Relaxed surfaces of Al2SnB2O6F2 (I41/amd)

Miller indices refer to the conventional cell with roughly a = 11.8 Å, c = 10.2 Å. A slab's termination, or an adsorbate's site, needn't be the most stable one. Unless it was free, the lattice is the bulk crystal's, which may come from another functional.

A (101) slab (16 Al, 16 B, 16 F, 48 O and 8 Sn atoms), relaxed in r2SCAN with the first 48 atoms held:
104
Lattice="9.8465 0 0 -2.6944 9.4707 0 0 0 30.2446" pbc="T T F"
B -0.413 4.03 11.382
Sn 1.75 2.397 11.52
O -0.491 2.666 11.487
O 0.877 4.478 11.487
O 5.801 4.954 11.736
O 7.55 7.271 11.736
B 3.444 8.553 11.788
B 4.51 5.296 12.044
B 6.868 8.419 12.044
F 7.85 1.201 13.059
F 1.875 6.327 13.059
O 4.432 5.988 13.225
O 6.182 8.305 13.225
O 3.494 8.515 13.152
Sn 6.673 6.115 13.465
Al 3.162 6.937 14.192
Al 4.921 9.266 14.192
Sn 4.105 0.618 14.92
O 6.346 0.745 15.159
O 4.589 7.688 15.232
O 1.901 7.899 15.159
F 8.903 0.406 15.325
F 2.927 5.532 15.325
B 6.268 1.436 16.34
B 1.215 7.785 16.34
O 4.977 1.779 16.648
B 4.639 7.65 16.596
O 0.533 8.932 16.648
O 0.054 2.254 16.897
O 1.422 4.067 16.897
Sn -0.819 4.336 16.864
B 1.344 2.703 17.003
Al 8.963 0.668 17.125
O 7.339 1.689 17.149
Al 2.692 5.403 17.125
O 1.266 6.685 17.149
O 2.415 1.894 17.257
F 3.98 4.124 17.27
F -1.996 9.25 17.27
O 3.953 6.746 17.364
O 5.322 8.558 17.364
Al 2.281 0.167 18.082
Al 4.039 2.496 18.082
O 8.151 3.576 18.8
O -0.327 5.388 18.8
O 3.905 0.769 18.907
F 5.622 2.884 18.894
F -0.354 8.01 18.894
Sn -0.874 4.378 6.883
O -0.67 2.376 7.441
O 1.108 4.73 7.441
O 2.786 1.614 7.729
B 8.425 2.368 8.549
B 0.91 5.455 8.549
B 2.27 2.004 8.845
O 7.702 3.481 8.882
O -0.359 5.846 8.882
O 4.51 6.296 9.033
O 5.906 8.145 9.033
Sn 3.625 8.416 9.025
B 5.811 6.765 9.157
O 8.438 1.24 9.394
O 1.998 5.751 9.394
Al 0.003 0.03 9.487
F 5.138 3.884 9.455
Al 3.548 4.724 9.487
O 6.863 5.971 9.488
F -1.449 8.201 9.455
O 1.289 1.311 9.626
O 2.667 3.137 9.626
Al 6.772 4.225 10.229
Al -1.329 6.537 10.229
O 2.764 7.642 11.038
O 4.134 9.457 11.038
F 6.769 2.619 11.145
O 8.359 4.842 11.148
F 0.215 6.979 11.145
Al 8.059 1.36 11.225
Al 1.779 6.083 11.225
O 9.508 0.063 11.287
O 3.423 5.044 11.287
O 8.844 0.99 19.033
Al 7.182 1.976 18.972
O 2.349 5.429 19.033
Al 0.946 6.757 18.972
B 2.293 9.422 19.163
O 6.27 0.407 19.272
Sn 4.483 7.769 19.263
O 2.206 8.064 19.272
B -0.994 4.468 19.534
O 1.355 0.858 19.572
O 3.122 3.197 19.572
B 0.05 1.151 19.899
B 2.482 4.373 19.899
F 7.117 2.316 20.835
F 0.601 6.727 20.835
O -0.87 4.375 20.945
O -0.127 1.681 21.148
Sn 2.655 1.713 21.139
O 1.925 4.398 21.148
Al 8.52 2.773 21.715
Al 0.545 5.253 21.715
F 8.273 2.949 23.317
F 0.309 5.442 23.317

A (101) slab (16 Al, 16 B, 16 F, 48 O and 8 Sn atoms), relaxed in r2SCAN:
104
Lattice="9.8465 0 0 -2.6944 9.4707 0 0 0 29.8392" pbc="T T F"
O 8.765 2.378 7.986
Sn 8.397 4.79 8.009
F 0.333 0.366 8.303
O 2.408 2.033 8.296
Al 0.659 2.193 8.311
F 3.637 4.569 8.353
O 0.634 4.08 8.605
B 8.193 2.356 9.246
B 0.815 5.174 9.443
B 2.368 2.156 9.627
O 7.659 3.558 9.617
O -0.352 5.916 9.562
O 5.944 8.173 9.755
Sn 3.638 8.377 9.789
Al 3.666 4.688 10.036
O 4.557 6.383 9.992
B 5.848 6.822 9.965
Al -0.004 0.035 10.068
O 8.355 1.305 10.1
O 1.936 5.522 10.138
O 1.141 1.614 10.225
O 6.942 6.018 10.197
F -1.344 8.304 10.243
F 5.279 3.919 10.258
O 3.005 2.954 10.506
Al -1.287 6.628 11.022
Al 6.781 4.292 11.093
O 2.751 7.622 11.736
O 4.132 9.434 11.738
O 8.415 4.874 11.844
F 0.288 6.925 11.842
O 9.516 0.08 11.935
F 6.796 2.64 11.875
Al 8.057 1.342 11.992
O 3.489 5.032 12.004
Al 1.87 6.014 11.995
B -0.406 4.023 12.144
Sn 1.749 2.407 12.3
O -0.53 2.674 12.261
O 0.903 4.437 12.273
O 5.86 5.024 12.504
O 7.611 7.326 12.459
B 3.438 8.528 12.5
B 4.549 5.317 12.805
B 6.892 8.451 12.752
F 7.825 1.199 13.782
F 1.899 6.307 13.799
O 6.185 8.33 13.923
O 3.488 8.496 13.869
O 4.465 5.998 13.993
Sn 6.698 6.174 14.223
Al 3.175 6.935 14.931
Al 4.908 9.268 14.908
Sn 4.08 0.559 15.616
O 6.313 0.735 15.847
O 1.898 7.874 15.917
F 8.879 0.425 16.041
O 4.595 7.707 15.97
F 2.953 5.534 16.058
B 6.228 1.416 17.034
B 1.192 7.752 17.087
O 4.917 1.709 17.335
B 4.646 7.676 17.339
O 0.473 8.878 17.38
Sn -0.818 4.325 17.539
O 0.028 2.296 17.567
O 1.461 4.059 17.578
B 1.337 2.709 17.695
Al 8.908 0.719 17.845
O 7.288 1.701 17.835
Al 2.721 5.39 17.847
O 1.262 6.653 17.904
O 2.363 1.859 17.995
F 3.982 4.093 17.964
F -2.051 9.278 17.997
O 3.951 6.77 18.101
O 5.332 8.581 18.103
Al 3.996 2.44 18.746
Al 2.218 0.104 18.817
O 7.773 3.779 19.333
O 3.835 0.714 19.642
F 5.498 2.814 19.582
O -0.21 5.119 19.614
F -0.419 7.899 19.596
O 8.842 1.211 19.701
O 2.422 5.428 19.739
O 6.221 0.35 19.847
Al 7.112 2.045 19.803
Al 0.935 6.698 19.771
B 2.235 9.382 19.874
Sn 4.445 7.827 20.05
O 2.14 8.031 20.084
O 3.119 3.175 20.222
B 8.41 4.576 20.212
O 1.283 0.817 20.278
B 0.117 1.559 20.396
B 2.585 4.376 20.593
O 0.298 2.652 21.234
F 7.14 2.164 21.487
Al 0.272 4.54 21.528
O 8.37 4.7 21.543
F 0.598 6.366 21.536
Sn 2.381 1.942 21.83
O 2.012 4.354 21.854

A (211) slab (24 Al, 24 B, 24 F, 72 O and 12 Sn atoms), relaxed in r2SCAN:
156
Lattice="9.8465 0 0 -1.7633 15.6161 0 0 0 27.9285" pbc="T T F"
F 3.868 6.267 6.388
O -0.058 11.834 6.686
B 1.126 12.241 6.745
O 2.293 12.692 6.872
O 5.617 15.613 7.025
Sn 9.311 0.21 7.287
O 7.215 10.903 7.542
F 3.131 15.312 7.499
O 4.138 3.628 7.557
Al 4.061 5.346 7.731
O 7.087 3.926 7.827
Al -1.331 11.926 7.933
Al 6.347 0.741 8.198
Al 2.504 13.89 8.188
O 8.038 13.561 8.301
O 4.983 10.902 8.532
Sn 7.697 5.813 8.559
B 6.333 10.916 8.575
B 4.304 2.941 8.686
B 7.806 3.227 8.718
F 0.93 14.119 8.676
F 2.705 5.523 8.846
O 5.322 5.945 8.825
O 5.059 1.801 8.861
O 7.762 1.842 8.85
F -0.49 11.48 9.412
O 3.554 13.421 9.447
B 7.871 14.133 9.545
O 7.51 15.452 9.503
O 8.594 3.981 9.558
O 4.841 15.418 9.777
O 3.739 3.336 9.911
O 6.842 11.075 9.899
B 4.59 14.09 10.033
B 5.451 5.855 10.194
F 1.204 3.894 10.266
Al 8.078 0.901 10.461
Al 2.741 4.779 10.545
O 6.739 5.913 10.638
Sn 4.73 11.224 10.556
O 7.996 13.434 10.726
O 5.368 13.345 10.861
F 9.378 2.01 11.041
O 4.373 5.662 11.025
Al 8.291 11.55 10.973
Al -0.394 3.834 11.148
O 1.794 6.263 11.135
Sn 4.551 1.739 11.158
O 6.793 1.933 11.32
O -0.546 5.742 11.312
F 8.648 9.815 11.311
B 0.499 6.599 11.44
B 6.725 3.153 11.944
F 6.497 15.444 11.894
O 0.401 7.859 11.963
Sn 2.646 8.123 12.015
O -0.139 11.989 12.149
Al 6.688 13.66 12.127
O 7.809 3.952 12.166
O 5.434 3.499 12.252
O 2.88 4.126 12.338
Al 7.679 5.848 12.274
O 6.999 11.787 12.326
F 7.696 7.657 12.378
O 0.523 3.73 12.745
Al 4.512 5.015 12.817
Al -0.891 8.873 12.834
Sn 0.339 14.065 13.064
B 1.802 3.951 13.166
F 6.105 5.815 13.164
B 0.534 11.37 13.179
O 3.592 6.549 13.342
O 0.504 10.024 13.421
F 5.41 13.659 13.417
O 7.98 13.986 13.394
B 6.959 11.078 13.493
O 7.672 9.928 13.707
O 8.654 5.787 13.919
O 1.193 12.251 14.01
O 2.175 8.111 14.221
B 2.888 6.96 14.435
O 1.867 4.053 14.534
F 4.437 4.379 14.512
O -0.504 8.015 14.508
O 6.255 11.49 14.586
B -0.534 6.668 14.749
F 3.742 12.224 14.764
B 8.045 14.088 14.763
Sn -0.339 3.974 14.864
Al 0.891 9.166 15.094
Al 5.334 13.024 15.112
O -0.523 14.309 15.183
O 2.848 6.252 15.603
F 2.15 10.381 15.551
O 6.966 13.913 15.591
Al 2.167 12.19 15.655
O 4.412 14.54 15.676
Al 3.158 4.379 15.801
O 0.139 6.05 15.78
O 2.038 14.086 15.763
Sn 7.201 9.915 15.914
F 3.35 2.594 16.034
O -0.401 10.18 15.966
B 3.122 14.886 15.985
B -0.499 11.439 16.488
O 4.817 0.49 16.609
F 1.198 8.224 16.618
O 0.546 12.297 16.616
Sn 7.058 0.683 16.77
O 8.053 11.776 16.793
Al 0.394 14.204 16.781
F 2.232 0.412 16.887
O 5.473 12.377 16.904
Al 1.556 6.488 16.955
O 4.479 4.694 17.068
O 1.85 4.605 17.203
O 3.107 12.125 17.291
Sn 5.117 6.815 17.373
Al 7.106 13.259 17.383
Al 3.532 1.522 17.467
B 4.396 12.184 17.735
F -1.204 14.145 17.662
B 5.256 3.949 17.896
O 3.005 6.963 18.029
O 6.107 14.703 18.018
O 5.006 2.621 18.151
O 2.336 2.587 18.425
B 1.975 3.906 18.384
O 1.253 14.058 18.371
O 6.293 4.618 18.481
F 0.49 6.559 18.516
O 3.848 0.58 19.078
O 6.55 0.622 19.067
O 4.525 12.093 19.103
F 7.142 12.516 19.083
B 2.041 14.811 19.211
B 5.543 15.098 19.242
F 8.917 3.92 19.252
B 3.513 7.123 19.353
O 4.863 7.137 19.397
Sn 2.149 12.225 19.37
O 1.809 4.478 19.627
Al 5.263 1.681 19.731
Al 7.343 4.148 19.741
Al 1.331 6.113 19.995
O 2.76 14.113 20.101
Al 5.785 12.693 20.197
F 6.715 2.727 20.429
O 2.631 7.136 20.387
O 5.708 14.411 20.371
Sn 2.299 2.213 20.641
O 4.229 2.426 20.903
O 7.553 5.347 21.056
B 8.72 5.798 21.184
O 0.058 6.205 21.242
F 5.978 11.772 21.54

A (110) slab (16 Al, 16 B, 16 F, 48 O and 8 Sn atoms), relaxed in r2SCAN with the first 48 atoms held:
104
Lattice="9.8465 0 0 -4.4577 8.7797 0 0 0 31.0637" pbc="T T F"
O 5.314 0.123 11.56
O 2.304 4.267 11.56
F -3.343 6.585 11.682
Al 4.921 6.045 12.402
Al -1.761 7.125 12.402
B 2.226 4.993 12.719
B 0.934 8.177 12.719
O 0.935 5.107 13.165
O 2.225 8.062 13.165
O 3.297 5.593 13.318
O -0.137 7.577 13.318
O -1.626 5.593 13.55
O 4.786 7.577 13.55
O 5.859 5.107 13.702
O -2.699 8.062 13.702
B 7.149 4.993 14.148
B -3.989 8.177 14.148
Al -0.002 6.045 14.466
Al 3.162 7.125 14.466
F 1.58 6.585 15.186
O 0.39 0.123 15.308
O 7.227 4.267 15.308
Sn 2.631 0.277 15.532
Sn 4.986 4.113 15.532
F -0.062 4.571 15.532
F 3.222 8.599 15.532
O 4.109 6.181 15.755
O -0.949 6.989 15.755
F -1.114 2.195 15.878
Al 8.967 0.54 16.598
Al -1.35 3.85 16.598
B 4.791 6.44 16.915
B -1.631 6.729 16.915
O 5.478 5.341 17.361
O -2.318 7.829 17.361
O -1.682 5.503 17.514
O 4.842 7.667 17.514
O 0.547 1.113 17.746
O 7.07 3.277 17.746
O 7.706 0.951 17.898
O -0.089 3.439 17.898
B 7.02 2.05 18.344
B 0.598 2.34 18.344
Al 6.738 4.93 18.662
Al -3.578 8.24 18.662
F -3.343 6.585 19.382
O 6.338 1.791 19.504
O 1.28 2.599 19.504
F 1.357 8.426 6.643
Sn 4.608 4.072 6.888
O 5.656 2.343 7.086
O 2.564 3.301 7.346
F 1.595 6.104 7.497
Al 1.336 8.015 8.233
B 5.363 2.147 8.386
B 2.529 2.362 8.456
Al 1.824 4.681 8.473
O 2.99 1.139 8.669
O 4.806 3.282 9.02
O 5.527 0.947 9.061
O -0.092 7.53 9.287
O 2.697 7.696 9.348
O 3.286 5.357 9.374
O 2.012 3.142 9.495
O 0.389 5.151 9.47
B -0.212 6.318 9.924
B 3.348 6.624 9.903
Al 4.004 0.501 10.124
Al 3.628 3.731 10.394
F 3.834 2.082 11.061
O -0.821 6.131 11.123
O 3.96 6.929 11.082
F -1.709 8.541 11.214
Sn 7.506 0.248 11.275
Sn 0.061 4.011 11.407
F 4.892 4.518 11.394
F 2.195 0.155 19.649
Sn 0.441 4.738 19.562
F 5.488 4.222 19.676
Sn 2.764 8.499 19.699
O 4.958 8.663 19.932
O -1.729 4.53 19.961
F 3.852 2.145 20.054
Al 2.249 1.552 20.775
Al 5.327 2.867 20.838
B 9.428 0.52 21.161
B -1.674 3.968 21.214
O 8.129 0.663 21.653
O 0.698 0.996 21.725
O 7.111 3.267 21.715
O 2.23 3.004 21.844
O -0.445 4.071 21.841
O 4.417 3.984 21.932
O 3.225 0.562 22.021
O 5.464 1.441 22.165
B 3.133 4.073 22.233
Al 7.153 1.737 22.658
B 4.245 1.113 22.796
Al 0.989 3.814 22.82
O 2.327 4.978 22.903
Sn 1.96 0.585 23.859
O 3.933 1.325 24.082
F 0.814 2.77 24.143
F 7.612 1.804 24.227

A (100) slab (16 Al, 16 B, 16 F, 48 O and 8 Sn atoms), relaxed in r2SCAN with the first 40 atoms held:
104
Lattice="10.3016 0 0 0 11.8679 0 0 0 26.1479" pbc="T T F"
O 2.884 1.515 11.487
O 2.884 4.419 11.487
O 7.417 7.449 11.487
O 7.417 10.353 11.487
Al 0 0 11.811
O 9.993 1.831 11.803
O 9.993 4.102 11.803
Al 0 5.934 11.811
O 0.309 7.765 11.803
O 0.309 10.036 11.803
B 0.269 2.967 12.308
B 10.033 8.901 12.308
F 1.288 0.245 13.074
F 1.288 5.689 13.074
F 9.014 6.179 13.074
F 9.014 11.623 13.074
O 1.341 2.967 13.155
O 8.961 8.901 13.155
Al 2.575 1.508 13.319
Al 2.575 4.426 13.319
Al 7.726 7.442 13.319
Al 7.726 10.36 13.319
O 3.81 2.967 13.482
O 6.491 8.901 13.482
F 3.863 0.245 13.563
F 3.863 5.689 13.563
F 6.439 6.179 13.563
F 6.439 11.623 13.563
B 4.882 2.967 14.329
B 5.42 8.901 14.329
Al 5.151 0 14.826
O 5.46 1.831 14.834
O 5.46 4.102 14.834
Al 5.151 5.934 14.826
O 4.842 7.765 14.834
O 4.842 10.036 14.834
O 2.267 1.515 15.15
O 2.267 4.419 15.15
O 8.035 7.449 15.15
O 8.035 10.353 15.15
F 3.552 5.658 6.691
F 6.749 11.592 6.691
O 3.468 2.921 6.929
O 6.834 8.855 6.929
Al 2.669 4.432 7.381
Al 7.632 10.366 7.381
F 1.352 0.381 7.513
O 1.086 3.069 7.502
F 8.949 6.315 7.513
O 9.216 9.003 7.502
Al 2.361 1.818 7.56
F 1.205 5.599 7.597
Al 7.94 7.752 7.56
F 9.097 11.533 7.597
B 0.048 3.025 8.363
B 10.253 8.959 8.363
Al 0.004 0.006 8.861
O 9.895 1.846 8.914
O 9.763 4.145 8.892
Al 10.298 5.94 8.861
O 0.407 7.78 8.914
O 0.538 10.079 8.892
O 2.903 1.52 9.228
O 2.925 4.428 9.212
O 7.398 7.454 9.228
O 7.376 10.362 9.212
O 1.219 0.21 10.335
Sn 4.221 2.99 10.347
B 2.312 4.914 10.343
O 1.218 5.726 10.331
O 9.083 6.144 10.335
Sn 6.081 8.924 10.347
B 7.989 10.848 10.343
O 9.084 11.66 10.331
B 2.303 1.024 10.365
Sn 8.619 2.951 10.41
B 7.999 6.958 10.365
Sn 1.682 8.885 10.41
B 3.096 1.229 16.171
O 3.869 5.878 16.224
B 7.206 7.163 16.171
O 6.433 11.812 16.224
O 3.909 0.123 16.275
Sn 6.725 2.924 16.346
B 2.725 5.118 16.272
O 6.393 6.057 16.275
Sn 3.576 8.858 16.346
B 7.577 11.052 16.272
Sn 1.071 3.243 16.503
Sn 9.231 9.177 16.503
O 3.166 2.232 17.187
O 7.136 8.166 17.187
O 2.026 4.889 17.395
O 8.275 10.823 17.395
O 4.913 3.926 17.529
O 5.389 9.86 17.529
B 4.462 2.653 17.614
Al 5.113 5.789 17.636
B 5.84 8.587 17.614
Al 5.189 11.723 17.636
O 5.437 1.707 17.749
O 4.865 7.641 17.749
F 5.879 5.708 19.113
F 4.423 11.642 19.113
